Relaxed point defects in PbO2 (Pnma)

Each is one defect in a periodic cell, named by the atoms that it adds and removes. Nearby atoms may have rearranged, and its site needn't be the most stable one. Unless it was free, the lattice is the bulk crystal's, which may come from another functional.

One interstitial Cl atom (ClO48Pb24), relaxed in r2SCAN with the lattice free:
73
Lattice="-8.2402 -0.0267 -5.8679 7.9791 -0.1181 -5.4846 0.0578 -10.6993 -0.1345" pbc="T T T"
O -1.019 -2.897 -10.833
Pb 1.038 -9.961 -10.571
Pb -2.854 -6.279 -9.482
Pb -2.836 -2.821 -9.503
Pb -2.79 -9.723 -9.405
O 0.965 -8.176 -9.301
O 0.952 -4.634 -9.257
O 0.882 -1.09 -9.271
O 3.01 -6.392 -9.112
O 2.94 -9.972 -8.884
O -3.229 -0.924 -8.317
O -3.299 -4.504 -8.089
O -3.246 -8.033 -8.038
O -1.171 -9.806 -7.929
O -1.241 -6.263 -7.944
O -1.254 -2.72 -7.9
Pb 2.502 -1.173 -7.795
Pb 2.547 -8.075 -7.697
Pb 2.565 -4.617 -7.718
Pb -1.377 -4.511 -6.653
Pb -1.426 -8.022 -6.631
O -5.238 -2.689 -6.569
Pb -1.327 -0.936 -6.63
Pb 6.65 -8.179 -6.529
O -5.304 -6.316 -6.53
Pb 6.684 -4.588 -6.464
O -7.302 -0.912 -6.514
O -5.251 -9.829 -6.435
O 0.73 -8 -6.368
O 2.864 -6.31 -6.365
O 2.742 -2.824 -6.425
O 0.772 -4.581 -6.338
O 0.902 -0.78 -6.307
O 2.846 -9.333 -5.925
Cl 4.005 -10.784 -5.734
O 5.105 -1.537 -5.407
O -3.017 -0.949 -5.281
O -0.966 -9.866 -5.202
O -2.964 -4.462 -5.186
O -0.859 -2.652 -5.176
O -3.03 -8.089 -5.147
Pb -6.891 -6.267 -5.063
O -0.992 -6.296 -5.144
Pb -6.842 -2.756 -5.085
O 7.05 -10.09 -5.026
O 7.18 -6.288 -4.995
O 5.088 -4.559 -4.968
O 5.209 -8.045 -4.907
Pb 1.267 -6.281 -4.869
Pb 1.302 -2.69 -4.803
Pb 1.122 -9.774 -4.745
Pb -2.803 -9.87 -3.918
Pb -2.738 -2.715 -3.9
Pb -2.751 -6.267 -3.807
O -5.022 -2.745 -3.678
O 1.122 -4.505 -3.605
O 1.04 -7.99 -3.537
O 1.104 -0.919 -3.498
O 3.153 -6.301 -3.383
O 3.143 -2.687 -3.415
O 3.138 -9.75 -3.249
O -3.166 -1.002 -2.599
O -3.181 -4.45 -2.465
O -1.132 -9.832 -2.35
O -3.171 -8.064 -2.433
O -1.068 -2.761 -2.311
O -1.15 -6.246 -2.243
Pb 2.723 -4.484 -2.041
Pb 2.71 -8.036 -1.948
Pb 2.775 -0.881 -1.93
Pb -1.15 -0.978 -1.103
O 0.831 -8.099 -0.672
O 0.964 -4.455 -0.704
